Relaxed structures from a DFT study of these cases:
- Mo(CO)6 adsorbed on a full inhibitor layer of benzenethiol (bound by PhSH + NH2* → C6H5S* + NH3; 3.4 per nm²) on amorphous Si3N4 with 4.3 NH2 and 4.3 NH per nm²
- the reaction [C6H5S]* + Mo(CO)6 → [C6H5S]Mo(CO)5* + CO at a full inhibitor layer of benzenethiol (bound by PhSH + NH2* → C6H5S* + NH3; 3.4 per nm²) on amorphous Si3N4 with 4.3 NH2 and 4.3 NH per nm²
- the reaction Mo(CO)6 → MoC6O6(NH2)* (in which the surface's Si-N bond parts, with what it took from the surface in brackets) at a full inhibitor layer of benzenethiol (bound by PhSH + NH2* → C6H5S* + NH3; 3.4 per nm²) on amorphous Si3N4 with 4.3 NH2 and 4.3 NH per nm²
- Mo(CO)6 adsorbed on a full inhibitor layer of benzenethiol (bound by PhSH + NH2* → C6H5S* + NH3; 3.4 per nm²), less one molecule per cell, on amorphous Si3N4 with 4.3 NH2 and 4.3 NH per nm²
- the reaction Mo(CO)6 → Mo(CO)5* + CO at a full inhibitor layer of benzenethiol (bound by PhSH + NH2* → C6H5S* + NH3; 3.4 per nm²), less one molecule per cell, on amorphous Si3N4 with 4.3 NH2 and 4.3 NH per nm²
- the reaction Mo(CO)6 → MoC6O6(NH2)* (in which the surface's Si-N bond parts, with what it took from the surface in brackets) at a full inhibitor layer of benzenethiol (bound by PhSH + NH2* → C6H5S* + NH3; 3.4 per nm²), less one molecule per cell, on amorphous Si3N4 with 4.3 NH2 and 4.3 NH per nm²
- the reaction [C6H5S]* + Mo(CO)6 → [C6H5S]Mo(CO)5* + CO at a full inhibitor layer of benzenethiol (bound by PhSH + NH2* → C6H5S* + NH3; 3.4 per nm²), less one molecule per cell, on amorphous Si3N4 with 4.3 NH2 and 4.3 NH per nm²

They can include metastable forms and reference structures, such as a clean host or a free molecule. Learned potentials proposed many of the starting structures, and made any amorphous part.

A slab (C30H40MoN42O6S4Si31), relaxed in r2SCAN+rVV10 with the first 39 atoms held:
154
Lattice="10.7284 0 0 0.5929 10.8538 0 0 0 30" pbc="T T F"
H 2.188 4.547 6
H 5.754 2.33 6.18
H 10.494 4.261 6.169
H 3.997 7.335 6.398
H 6.981 8.052 6.418
H 3.483 2.948 6.589
H 6.258 10.457 6.727
H 5.228 4.859 6.786
Si 1.007 4.577 6.898
H 1.956 8.568 7.009
H 10.335 1.802 7.178
N 3.734 6.919 7.282
Si 5.192 1.868 7.478
N 3.711 2.662 7.536
N 8.811 6.255 7.483
H 2.967 10.382 7.474
N 5.474 0.144 7.553
H 8.732 0.884 7.606
H 11.187 8.916 7.608
N 0.959 6.191 7.706
Si 7.428 7.49 7.714
N 8.138 0.096 7.828
Si 4.791 5.75 7.882
Si 2.231 7.385 7.867
N 10.335 8.554 8.019
N 1.193 3.546 8.275
Si 10.277 6.88 8.401
N 3.258 10.443 8.433
Si 10.619 2.415 8.501
N 6.178 6.616 8.522
Si 6.697 0.455 8.707
N 6.376 2.136 8.839
Si 2.889 3.427 8.774
Si 9.291 9.658 8.783
Si 8.696 4.95 8.914
N 7.897 8.588 8.904
N 9.094 3.269 8.985
N 3.942 4.813 9.137
N 2.371 7.853 9.543
Si 2.254 0.799 9.616
N 0.534 1.134 9.552
Si 3.483 9.261 9.632
Si 7.495 3.031 9.837
N 9.8 5.956 9.77
N 7.272 4.74 9.889
N 3.056 2.279 10.021
N 4.983 8.643 10.02
Si 6.643 8.918 10.042
Si 6.427 6.2 10.212
N 7.109 10.53 10.345
N 9.648 10.508 10.321
Si 3.937 5.089 10.828
N 3.406 10.561 10.805
Si 10.521 0.28 10.904
Si 1.981 7.069 11.103
N 7.049 7.583 11.091
N 5.013 6.29 11.228
N 2.327 5.343 11.322
Si 10.064 5.755 11.422
N 7.773 2.466 11.46
Si 8.426 10.316 11.518
Si 3.646 2.452 11.646
Si 4.703 7.944 11.626
N 0.956 9.709 11.644
N 4.645 3.797 11.657
N 11.113 7.08 11.68
N 10.57 4.12 11.76
N 3.041 7.997 12.14
N 4.742 1.253 12.181
Si 4.37 10.7 12.243
N 10.493 1.393 12.251
Si 9.445 2.805 12.276
Si 1.452 4.247 12.39
Si 10.641 8.563 12.413
N 8.953 8.841 12.384
Si 6.454 1.739 12.52
N 8.779 6.02 12.506
Si 7.929 7.467 12.533
H 4.922 4.113 12.583
N 5.279 9.285 12.59
N 2.23 2.707 12.658
N 7.384 0.367 12.893
Si 2.135 9.346 12.855
H 8.59 5.268 13.17
Si 1.253 1.365 13.275
N 2.941 10.821 13.323
H 5.529 9.155 13.567
N 9.085 3.378 13.826
H 7.935 10.713 13.765
N 0.876 8.708 13.867
S 6.149 2.911 14.334
S 1.017 5.245 14.295
S 6.649 7.224 14.274
H 8.357 3.007 14.414
H 9.839 3.8 14.358
H 1.028 7.875 14.425
H 3.625 3.78 14.706
H 4.053 0.956 14.882
H 9.277 8.458 14.988
S 0.431 1.623 15.253
C 6.065 1.497 15.419
C 4.929 0.692 15.459
C 3.338 4.318 15.598
C 2.162 5.059 15.625
C 7.688 7.183 15.706
C 8.88 7.894 15.823
H 1.4 9.682 15.853
C 7.175 1.18 16.205
H 8.07 1.791 16.162
H 4.641 9.765 16.241
C 5.518 10.397 16.24
C 1.424 0.779 16.471
C 1.94 10.247 16.602
H 5.033 3.643 16.719
C 4.13 4.241 16.74
H 6.234 5.967 16.722
C 1.789 5.72 16.804
H 0.863 6.284 16.828
C 7.166 6.513 16.816
O 9.676 4.127 16.909
C 7.142 0.054 17.016
C 9.535 7.943 17.047
C 6.618 10.081 17.027
H 10.446 8.526 17.135
H 2.132 2.61 17.345
C 2.087 1.532 17.44
H 6.614 9.187 17.639
H 8.6 10.651 17.613
C 2.528 9.62 17.694
H 2.462 8.541 17.788
C 3.761 4.888 17.913
C 2.583 5.629 17.937
C 9.645 3.728 17.976
C 7.816 6.592 18.039
C 9.004 7.306 18.163
C 2.686 0.894 18.522
C 3.201 10.367 18.655
H 4.375 4.802 18.801
H 2.273 6.132 18.847
H 7.382 6.097 18.9
H 9.504 7.382 19.121
O 10.599 10.798 19.071
C 9.835 1.048 19.301
H 3.219 1.485 19.258
O 6.338 2.745 19.312
C 7.46 2.799 19.524
H 3.665 9.875 19.502
Mo 9.471 2.987 19.899
C 0.744 3.288 20.262
O 1.841 3.494 20.5
C 9.134 4.836 20.7
O 8.954 5.843 21.213
C 9.206 2.22 21.777
O 9.051 1.788 22.823

A slab (C30H40MoN42O6S4Si31), relaxed in r2SCAN+rVV10 with the first 39 atoms held:
154
Lattice="10.7284 0 0 0.5929 10.8538 0 0 0 30" pbc="T T F"
H 2.188 4.547 6
H 5.754 2.33 6.18
H 10.494 4.261 6.169
H 3.997 7.335 6.398
H 6.981 8.052 6.418
H 3.483 2.948 6.589
H 6.258 10.457 6.727
H 5.228 4.859 6.786
Si 1.007 4.577 6.898
H 1.956 8.568 7.009
H 10.335 1.802 7.178
N 3.734 6.919 7.282
Si 5.192 1.868 7.478
N 3.711 2.662 7.536
N 8.811 6.255 7.483
H 2.967 10.382 7.474
N 5.474 0.144 7.553
H 8.732 0.884 7.606
H 11.187 8.916 7.608
N 0.959 6.191 7.706
Si 7.428 7.49 7.714
N 8.138 0.096 7.828
Si 4.791 5.75 7.882
Si 2.231 7.385 7.867
N 10.335 8.554 8.019
N 1.193 3.546 8.275
Si 10.277 6.88 8.401
N 3.258 10.443 8.433
Si 10.619 2.415 8.501
N 6.178 6.616 8.522
Si 6.697 0.455 8.707
N 6.376 2.136 8.839
Si 2.889 3.427 8.774
Si 9.291 9.658 8.783
Si 8.696 4.95 8.914
N 7.897 8.588 8.904
N 9.094 3.269 8.985
N 3.942 4.813 9.137
N 2.371 7.853 9.543
Si 2.258 0.799 9.617
N 0.54 1.142 9.554
Si 3.48 9.26 9.635
Si 7.493 3.032 9.839
N 9.799 5.954 9.771
N 7.271 4.741 9.888
N 3.061 2.278 10.02
N 4.98 8.645 10.029
Si 6.64 8.919 10.039
Si 6.425 6.2 10.215
N 7.103 10.532 10.339
N 9.644 10.536 10.309
Si 3.934 5.082 10.828
N 3.408 10.56 10.809
Si 10.519 0.291 10.896
Si 1.978 7.063 11.097
N 7.031 7.591 11.098
N 5.01 6.282 11.23
N 2.32 5.337 11.302
Si 10.054 5.762 11.427
N 7.765 2.473 11.469
Si 8.425 10.333 11.503
Si 4.709 7.935 11.633
N 0.959 9.714 11.615
Si 3.637 2.446 11.652
N 4.633 3.793 11.671
N 11.109 7.086 11.668
N 10.556 4.127 11.781
N 3.038 7.991 12.137
N 4.735 1.247 12.188
N 10.478 1.393 12.254
Si 9.435 2.81 12.284
N 8.957 8.856 12.338
Si 4.365 10.694 12.251
Si 1.45 4.251 12.384
Si 10.635 8.575 12.382
Si 6.444 1.74 12.526
N 8.761 6.034 12.501
Si 7.929 7.495 12.532
H 4.878 4.11 12.607
N 5.27 9.274 12.617
N 2.214 2.696 12.652
Si 2.127 9.344 12.835
N 7.38 0.37 12.89
H 8.594 5.294 13.184
Si 1.238 1.358 13.271
N 2.927 10.815 13.325
H 5.492 9.168 13.603
H 7.889 10.678 13.736
N 9.07 3.384 13.838
N 0.856 8.724 13.841
S 1.152 5.233 14.3
S 6.109 2.885 14.357
H 8.342 2.999 14.421
H 9.828 3.779 14.383
S 6.814 7.417 14.385
H 0.961 7.883 14.399
H 3.893 1.117 14.919
H 2.821 7.384 15.205
S 0.39 1.616 15.26
C 2.645 5.238 15.268
C 4.757 0.744 15.45
C 5.963 1.437 15.387
H 9.236 8.711 15.386
H 2.738 3.117 15.513
C 8.102 6.882 15.497
C 3.194 6.467 15.645
C 3.161 4.065 15.814
H 7.192 4.965 15.8
C 9.161 7.726 15.832
H 1.339 9.656 15.793
H 8.023 1.49 16.039
C 7.074 0.967 16.092
C 8.014 5.615 16.071
H 4.33 9.873 16.179
C 5.267 10.414 16.167
C 1.305 0.735 16.512
C 4.215 6.516 16.585
C 1.822 10.199 16.597
C 10.133 7.286 16.723
C 4.178 4.123 16.759
C 7.564 10.645 16.827
H 4.63 7.476 16.87
C 6.372 9.934 16.855
C 8.988 5.187 16.965
H 10.959 7.942 16.971
H 4.555 3.2 17.187
C 4.7 5.347 17.158
C 10.054 6.018 17.289
H 8.434 10.265 17.348
H 8.921 4.193 17.394
H 6.314 9 17.401
H 1.902 2.538 17.517
C 1.881 1.457 17.559
C 2.338 9.542 17.707
H 2.293 8.46 17.758
H 5.489 5.392 17.9
H 10.827 5.677 17.968
O 9.678 0.695 18.643
C 2.394 0.792 18.666
C 2.923 10.26 18.745
O 7.586 7.665 19.057
C 10.1 10.697 19.381
H 2.841 1.365 19.471
H 3.325 9.742 19.609
C 8.361 8.257 19.651
O 1.299 7.288 19.895
C 0.473 8.017 20.198
Mo 9.707 9.278 20.826
C 8.183 10.492 21.472
O 6.736 0.307 21.827
C 11.056 10.244 22.035
C 9.28 7.985 22.357
O 1.084 10.777 22.704
O 9.034 7.274 23.215

A slab (C30H40MoN42O6S4Si31), relaxed in r2SCAN+rVV10 with the first 39 atoms held:
154
Lattice="10.7284 0 0 0.5929 10.8538 0 0 0 30" pbc="T T F"
H 2.188 4.547 6
H 5.754 2.33 6.18
H 10.494 4.261 6.169
H 3.997 7.335 6.398
H 6.981 8.052 6.418
H 3.483 2.948 6.589
H 6.258 10.457 6.727
H 5.228 4.859 6.786
Si 1.007 4.577 6.898
H 1.956 8.568 7.009
H 10.335 1.802 7.178
N 3.734 6.919 7.282
Si 5.192 1.868 7.478
N 3.711 2.662 7.536
N 8.811 6.255 7.483
H 2.967 10.382 7.474
N 5.474 0.144 7.553
H 8.732 0.884 7.606
H 11.187 8.916 7.608
N 0.959 6.191 7.706
Si 7.428 7.49 7.714
N 8.138 0.096 7.828
Si 4.791 5.75 7.882
Si 2.231 7.385 7.867
N 10.335 8.554 8.019
N 1.193 3.546 8.275
Si 10.277 6.88 8.401
N 3.258 10.443 8.433
Si 10.619 2.415 8.501
N 6.178 6.616 8.522
Si 6.697 0.455 8.707
N 6.376 2.136 8.839
Si 2.889 3.427 8.774
Si 9.291 9.658 8.783
Si 8.696 4.95 8.914
N 7.897 8.588 8.904
N 9.094 3.269 8.985
N 3.942 4.813 9.137
N 2.371 7.853 9.543
Si 2.258 0.799 9.617
N 0.54 1.142 9.554
Si 3.48 9.26 9.635
Si 7.493 3.032 9.838
N 9.799 5.955 9.771
N 7.271 4.741 9.889
N 3.061 2.278 10.021
N 4.98 8.645 10.029
Si 6.64 8.919 10.039
Si 6.425 6.2 10.215
N 7.103 10.532 10.339
N 9.644 10.536 10.308
Si 3.934 5.082 10.828
N 3.408 10.561 10.809
Si 10.519 0.291 10.896
Si 1.978 7.062 11.097
N 7.03 7.591 11.098
N 5.01 6.282 11.23
N 2.32 5.336 11.302
Si 10.054 5.762 11.427
N 7.764 2.473 11.469
Si 8.426 10.334 11.503
Si 4.71 7.935 11.633
N 0.96 9.714 11.615
Si 3.637 2.446 11.652
N 4.632 3.793 11.672
N 11.109 7.085 11.668
N 10.556 4.127 11.78
N 3.038 7.991 12.137
N 4.735 1.246 12.188
N 10.478 1.393 12.254
Si 9.435 2.81 12.284
N 8.958 8.857 12.336
Si 4.365 10.694 12.252
Si 1.449 4.25 12.384
Si 10.635 8.575 12.381
Si 6.444 1.74 12.526
N 8.76 6.034 12.501
Si 7.929 7.496 12.532
H 4.877 4.109 12.607
N 5.269 9.273 12.618
N 2.213 2.695 12.652
Si 2.127 9.343 12.834
N 7.38 0.37 12.89
H 8.593 5.295 13.184
Si 1.238 1.357 13.272
N 2.926 10.814 13.326
H 5.485 9.167 13.606
H 7.885 10.675 13.734
N 9.07 3.383 13.838
N 0.856 8.723 13.84
S 1.151 5.231 14.3
S 6.108 2.886 14.355
H 8.345 2.996 14.421
H 9.828 3.779 14.381
S 6.818 7.426 14.387
H 0.961 7.883 14.398
H 3.884 1.133 14.928
H 2.844 7.377 15.177
S 0.387 1.614 15.261
C 2.645 5.234 15.267
C 5.958 1.44 15.387
H 9.239 8.712 15.4
C 4.748 0.756 15.456
H 2.716 3.115 15.535
C 8.107 6.882 15.495
C 3.208 6.461 15.628
C 3.15 4.062 15.825
H 7.198 4.962 15.781
C 9.165 7.723 15.837
H 1.335 9.651 15.787
H 8.022 1.478 16.026
C 7.069 0.963 16.087
C 8.02 5.609 16.058
H 4.31 9.897 16.199
C 5.251 10.429 16.18
C 1.293 0.728 16.517
C 4.23 6.511 16.567
C 1.812 10.191 16.596
C 10.137 7.276 16.725
C 4.169 4.12 16.768
H 4.656 7.469 16.839
C 7.554 10.645 16.827
C 8.995 5.174 16.947
C 6.355 9.944 16.865
H 10.962 7.931 16.979
H 4.538 3.198 17.206
C 4.704 5.343 17.152
C 10.06 6.003 17.278
H 8.423 10.26 17.344
H 8.929 4.175 17.366
H 6.291 9.015 17.417
H 1.882 2.528 17.532
C 1.861 1.447 17.57
C 2.322 9.531 17.707
H 2.279 8.448 17.753
H 5.495 5.389 17.892
H 10.834 5.656 17.953
O 9.663 0.649 18.669
C 2.368 0.778 18.678
C 2.897 10.246 18.752
O 7.55 7.589 18.992
C 10.062 10.64 19.389
H 2.807 1.348 19.489
C 8.318 8.179 19.597
H 3.295 9.725 19.616
O 1.281 7.264 19.896
C 0.435 7.971 20.197
Mo 9.635 9.201 20.805
C 8.078 10.391 21.417
O 6.609 0.191 21.745
C 10.93 10.17 22.069
C 9.193 7.885 22.311
O 0.926 10.703 22.771
O 8.942 7.163 23.159

A slab (C29H40MoN42O5S4Si31), relaxed in r2SCAN+rVV10 with the first 39 atoms held:
152
Lattice="10.7284 0 0 0.5929 10.8538 0 0 0 30" pbc="T T F"
H 2.188 4.547 6
H 5.754 2.33 6.18
H 10.494 4.261 6.169
H 3.997 7.335 6.398
H 6.981 8.052 6.417
H 3.483 2.948 6.589
H 6.258 10.457 6.727
H 5.228 4.859 6.786
Si 1.007 4.577 6.898
H 1.956 8.568 7.009
H 10.335 1.802 7.178
N 3.734 6.919 7.282
Si 5.192 1.868 7.478
N 3.711 2.662 7.536
N 8.811 6.255 7.483
H 2.967 10.382 7.474
N 5.474 0.144 7.553
H 8.732 0.884 7.606
H 11.187 8.916 7.608
N 0.959 6.191 7.706
Si 7.428 7.49 7.714
N 8.138 0.096 7.828
Si 4.791 5.75 7.882
Si 2.231 7.385 7.867
N 10.335 8.554 8.019
N 1.193 3.546 8.275
Si 10.277 6.88 8.401
N 3.258 10.443 8.433
Si 10.619 2.415 8.501
N 6.178 6.616 8.522
Si 6.697 0.455 8.707
N 6.376 2.136 8.839
Si 2.889 3.427 8.774
Si 9.291 9.658 8.783
Si 8.696 4.95 8.914
N 7.897 8.588 8.904
N 9.094 3.269 8.985
N 3.942 4.813 9.137
N 2.371 7.853 9.543
N 0.539 1.137 9.55
Si 2.255 0.8 9.611
Si 3.481 9.26 9.632
Si 7.491 3.031 9.833
N 9.79 5.969 9.776
N 7.275 4.742 9.894
N 3.058 2.278 10.017
N 4.985 8.649 10.031
Si 6.647 8.922 10.046
Si 6.428 6.202 10.219
N 7.116 10.533 10.345
N 9.656 10.522 10.308
Si 3.931 5.083 10.826
N 3.399 10.559 10.801
Si 10.526 0.281 10.899
Si 1.975 7.064 11.106
N 7.035 7.595 11.115
N 5.011 6.282 11.233
N 2.314 5.335 11.295
N 7.76 2.454 11.448
Si 10.045 5.771 11.431
Si 8.442 10.336 11.51
Si 3.637 2.442 11.647
Si 4.705 7.936 11.629
N 4.626 3.794 11.67
N 10.541 4.127 11.746
N 11.112 7.079 11.702
N 0.972 9.717 11.65
N 3.042 7.987 12.145
N 4.741 1.237 12.154
N 10.475 1.401 12.237
Si 4.37 10.693 12.225
Si 9.421 2.809 12.254
N 8.985 8.86 12.339
Si 1.433 4.23 12.354
Si 10.659 8.577 12.429
Si 6.441 1.727 12.518
N 8.757 6.041 12.526
Si 7.954 7.516 12.541
N 2.207 2.685 12.641
H 4.852 4.11 12.611
N 5.272 9.273 12.611
N 7.383 0.366 12.898
Si 2.145 9.346 12.871
H 8.548 5.251 13.149
Si 1.244 1.345 13.266
N 2.967 10.818 13.328
H 5.379 9.154 13.614
N 9.018 3.436 13.785
H 7.933 10.696 13.761
N 0.884 8.732 13.88
H 3.965 5.969 14.179
S 6.073 2.955 14.271
H 9.83 3.701 14.334
S 1.155 5.157 14.291
H 8.341 2.972 14.371
S 6.875 7.664 14.444
H 1.026 7.951 14.509
H 4.566 0.51 14.804
H 9.631 6.428 14.773
S 0.126 1.371 15.098
C 3.802 5.359 15.063
C 2.556 4.797 15.308
C 5.327 0.617 15.566
C 6.163 1.731 15.555
C 9.093 6.459 15.708
H 5.798 5.565 15.766
C 7.839 7.035 15.789
C 4.823 5.159 15.979
H 3.088 10.579 15.976
C 2.342 4.052 16.465
C 0.962 1.073 16.626
C 7.072 1.926 16.597
H 7.711 2.804 16.594
H 1.37 3.618 16.641
O 2.696 7.694 16.649
H 5.393 9.658 16.563
C 6.037 10.53 16.58
H 10.544 5.221 16.682
C 2.046 0.226 16.824
C 9.644 5.807 16.823
C 7.176 7.066 17.037
O 9.919 9.804 17.008
C 4.614 4.425 17.14
H 6.202 7.534 17.111
C 1.797 7.424 17.309
C 3.367 3.862 17.381
C 7.149 1.003 17.63
H 10.221 2.328 17.565
C 6.942 10.72 17.616
C 0.352 1.684 17.729
C 10.295 8.95 17.664
H 5.426 4.282 17.844
C 8.945 5.759 18.035
C 2.527 0.026 18.114
C 7.715 6.435 18.133
H 3.183 3.273 18.272
H 3.959 10.215 18.275
H 7.859 1.156 18.434
H 7.026 9.986 18.41
Mo 11.021 7.321 18.692
H 9.257 5.09 18.828
C 0.84 1.479 19.009
H 7.167 6.429 19.068
C 1.941 0.654 19.205
C 1.036 5.619 19.525
C 1.559 8.277 19.818
H 0.368 1.97 19.852
O 1.469 4.677 20.016
H 2.327 0.484 20.201
C 9.725 7.649 20.233
O 2.319 8.763 20.537
O 9.061 7.928 21.124

A slab (C24H40N42S4Si31), relaxed in r2SCAN+rVV10 with the first 39 atoms held:
141
Lattice="10.7284 0 0 0.5929 10.8538 0 0 0 27.5" pbc="T T F"
H 2.188 4.547 6
H 5.754 2.33 6.18
H 10.494 4.261 6.169
H 3.997 7.335 6.398
H 6.981 8.052 6.417
H 3.483 2.948 6.589
H 6.258 10.457 6.727
H 5.228 4.859 6.786
Si 1.007 4.577 6.898
H 1.956 8.568 7.009
H 10.335 1.802 7.178
N 3.734 6.919 7.282
Si 5.192 1.868 7.478
N 3.711 2.662 7.536
N 8.811 6.255 7.483
H 2.967 10.382 7.474
N 5.474 0.144 7.553
H 8.732 0.884 7.605
H 11.187 8.916 7.608
N 0.959 6.191 7.706
Si 7.428 7.49 7.714
N 8.138 0.096 7.828
Si 4.791 5.75 7.882
Si 2.231 7.385 7.867
N 10.335 8.554 8.019
N 1.193 3.546 8.275
Si 10.277 6.88 8.401
N 3.258 10.443 8.433
Si 10.619 2.415 8.501
N 6.178 6.616 8.522
Si 6.697 0.455 8.707
N 6.376 2.136 8.839
Si 2.889 3.427 8.774
Si 9.291 9.658 8.783
Si 8.696 4.95 8.914
N 7.897 8.588 8.904
N 9.094 3.269 8.985
N 3.942 4.813 9.137
N 2.371 7.853 9.543
Si 2.258 0.799 9.617
N 0.54 1.141 9.554
Si 3.48 9.259 9.634
Si 7.492 3.032 9.839
N 9.799 5.956 9.772
N 7.272 4.741 9.889
N 3.061 2.279 10.022
N 4.981 8.644 10.023
Si 6.64 8.923 10.037
Si 6.425 6.2 10.214
N 7.104 10.534 10.34
N 9.644 10.534 10.31
Si 3.933 5.082 10.827
N 3.407 10.559 10.808
Si 10.518 0.291 10.897
Si 1.98 7.063 11.098
N 7.025 7.595 11.1
N 5.011 6.28 11.229
N 2.32 5.337 11.304
Si 10.056 5.764 11.427
N 7.761 2.473 11.469
Si 8.427 10.336 11.508
Si 4.716 7.935 11.627
N 0.96 9.717 11.622
Si 3.634 2.447 11.655
N 4.63 3.794 11.677
N 11.111 7.086 11.673
N 10.555 4.128 11.778
N 3.044 7.992 12.134
N 4.733 1.246 12.184
Si 4.367 10.693 12.247
N 10.475 1.396 12.254
Si 9.431 2.812 12.281
N 8.96 8.859 12.344
Si 1.446 4.249 12.385
Si 10.64 8.576 12.392
Si 6.437 1.743 12.526
N 8.762 6.036 12.498
Si 7.931 7.498 12.53
H 4.863 4.123 12.612
N 5.271 9.276 12.61
N 2.21 2.694 12.653
Si 2.134 9.344 12.833
N 7.374 0.374 12.894
H 8.594 5.294 13.179
Si 1.238 1.354 13.268
N 2.935 10.817 13.325
H 5.537 9.174 13.585
H 7.881 10.687 13.742
N 9.05 3.39 13.829
N 0.871 8.72 13.845
S 1.162 5.218 14.309
S 6.068 2.896 14.353
H 8.278 3.044 14.377
H 9.803 3.755 14.4
S 6.809 7.413 14.375
H 0.977 7.886 14.412
H 4.065 0.872 15.002
H 3.007 7.281 15.094
S 0.353 1.557 15.245
C 2.663 5.163 15.267
C 6.082 1.487 15.448
H 9.156 8.819 15.387
C 8.116 6.936 15.491
C 4.971 0.651 15.553
H 2.598 3.052 15.602
C 3.31 6.361 15.581
H 1.632 9.629 15.72
H 7.299 4.975 15.788
C 9.128 7.833 15.833
C 3.09 3.978 15.862
H 8.105 1.848 16.107
C 8.084 5.666 16.068
C 7.232 1.211 16.191
H 4.765 9.724 16.417
C 5.628 10.375 16.36
C 1.301 0.741 16.515
C 4.341 6.37 16.514
C 2.009 10.205 16.555
H 4.842 7.303 16.747
C 10.107 7.45 16.742
C 4.112 3.997 16.802
C 7.275 0.093 17.015
C 9.066 5.296 16.98
H 10.892 8.151 17
C 4.733 5.193 17.141
C 6.775 10.091 17.09
H 4.419 3.068 17.271
C 10.081 6.184 17.316
H 9.043 4.303 17.415
C 1.719 1.496 17.613
H 1.597 2.572 17.601
H 8.771 10.734 17.576
H 2.632 8.502 17.695
H 6.824 9.202 17.709
C 2.551 9.584 17.673
H 5.528 5.208 17.876
H 10.854 5.89 18.017
C 2.269 0.867 18.724
C 2.985 10.337 18.758
H 2.593 1.465 19.567
H 3.409 9.849 19.628

A slab (C30H40MoN42O6S4Si31), relaxed in r2SCAN+rVV10 with the first 39 atoms held:
154
Lattice="10.7284 0 0 0.5929 10.8538 0 0 0 30" pbc="T T F"
H 2.188 4.547 6
H 5.754 2.33 6.18
H 10.494 4.261 6.169
H 3.997 7.335 6.398
H 6.981 8.052 6.417
H 3.483 2.948 6.589
H 6.258 10.457 6.727
H 5.228 4.859 6.786
Si 1.007 4.577 6.898
H 1.956 8.568 7.009
H 10.335 1.802 7.178
N 3.734 6.919 7.282
Si 5.192 1.868 7.478
N 3.711 2.662 7.536
N 8.811 6.255 7.483
H 2.967 10.382 7.474
N 5.474 0.144 7.553
H 8.732 0.884 7.606
H 11.187 8.916 7.608
N 0.959 6.191 7.706
Si 7.428 7.49 7.714
N 8.138 0.096 7.828
Si 4.791 5.75 7.882
Si 2.231 7.385 7.867
N 10.335 8.554 8.019
N 1.193 3.546 8.275
Si 10.277 6.88 8.401
N 3.258 10.443 8.433
Si 10.619 2.415 8.501
N 6.178 6.616 8.522
Si 6.697 0.455 8.707
N 6.376 2.136 8.839
Si 2.889 3.427 8.774
Si 9.291 9.658 8.783
Si 8.696 4.95 8.914
N 7.897 8.588 8.904
N 9.094 3.269 8.985
N 3.942 4.813 9.137
N 2.371 7.853 9.543
Si 2.221 0.796 9.61
N 0.51 1.121 9.597
Si 3.462 9.261 9.633
Si 7.496 3.034 9.831
N 9.801 5.98 9.782
N 7.271 4.747 9.884
N 3.05 2.267 10.001
N 4.972 8.676 9.975
Si 6.623 8.938 10.001
Si 6.393 6.192 10.207
N 7.138 10.535 10.318
N 9.726 10.424 10.355
Si 3.907 5.096 10.816
N 3.304 10.544 10.819
Si 10.547 0.241 11.025
Si 1.999 7.11 11.136
N 6.891 7.633 11.136
N 4.974 6.29 11.192
N 2.309 5.378 11.304
N 7.794 2.457 11.436
Si 10.061 5.776 11.438
Si 8.427 10.283 11.49
Si 3.659 2.463 11.609
N 4.643 3.815 11.636
Si 4.808 7.955 11.617
N 10.579 4.15 11.774
N 0.401 7.1 11.763
N 4.766 1.248 12.07
N 3.091 8.056 12.119
N 0.866 9.712 12.098
Si 4.368 10.732 12.203
N 10.513 1.428 12.293
Si 9.452 2.836 12.265
N 8.857 8.789 12.274
Si 1.471 4.277 12.399
Si 6.456 1.729 12.478
N 8.714 6.012 12.459
Si 10.496 8.487 12.531
N 2.26 2.737 12.62
H 4.867 4.134 12.577
Si 7.841 7.442 12.552
N 5.234 9.322 12.627
N 7.29 0.293 12.848
Si 2.288 9.362 12.995
H 6.136 9.531 13.039
H 8.543 5.228 13.104
N 2.431 0.061 13.326
Si 1.315 1.427 13.287
H 7.596 0.029 13.775
N 9.019 3.46 13.778
S 6.083 2.949 14.218
O 10.485 8.257 14.207
H 9.805 3.779 14.335
S 1.204 5.236 14.308
S 6.603 7.371 14.317
H 8.32 3.038 14.368
N 1.86 8.798 14.63
H 4.889 0.291 14.846
H 3.301 3.074 14.891
H 9.417 6.387 14.873
C 0.672 8.458 15.146
S 0.35 1.675 15.165
H 2.57 8.98 15.329
O 9.187 10.729 15.395
C 6.278 1.784 15.548
C 7.372 6.331 15.545
C 5.56 0.593 15.641
C 2.426 4.923 15.564
C 8.731 6.055 15.634
C 3.243 3.806 15.684
C 9.944 10.286 16.137
H 2.863 0.361 16.224
H 7.68 3.095 16.5
H 5.448 6.118 16.492
H 1.758 6.727 16.495
C 7.116 2.179 16.588
C 2.384 5.855 16.603
C 6.51 5.914 16.561
C 1.253 1.7 16.686
C 9.229 5.386 16.745
H 10.296 5.196 16.8
C 6.275 10.665 16.782
C 3.937 3.601 16.871
H 5.732 9.729 16.852
C 2.374 0.945 16.995
H 4.537 2.712 16.981
H 10.473 3.035 17.428
Mo 10.845 8.926 17.365
C 8.91 8.416 17.618
C 7.189 1.42 17.747
C 0.628 2.461 17.678
C 7.028 5.282 17.682
C 2.144 9.058 17.653
C 6.469 0.238 17.848
C 8.389 5.024 17.787
C 3.062 5.627 17.789
C 3.817 4.475 17.938
O 3.249 8.879 17.922
O 7.851 8.167 17.987
C 2.869 0.961 18.295
H 3.745 0.373 18.533
H 6.357 4.994 18.48
C 11.033 7.288 18.534
H 7.827 1.745 18.563
H 2.982 6.341 18.599
H 8.79 4.549 18.675
H 7.123 10.493 18.748
H 4.305 4.253 18.879
C 1.127 2.466 18.97
C 10.581 10.045 18.987
C 2.25 1.709 19.284
O 10.995 6.405 19.271
H 0.635 3.062 19.73
O 10.42 10.75 19.884
H 2.641 1.705 20.294
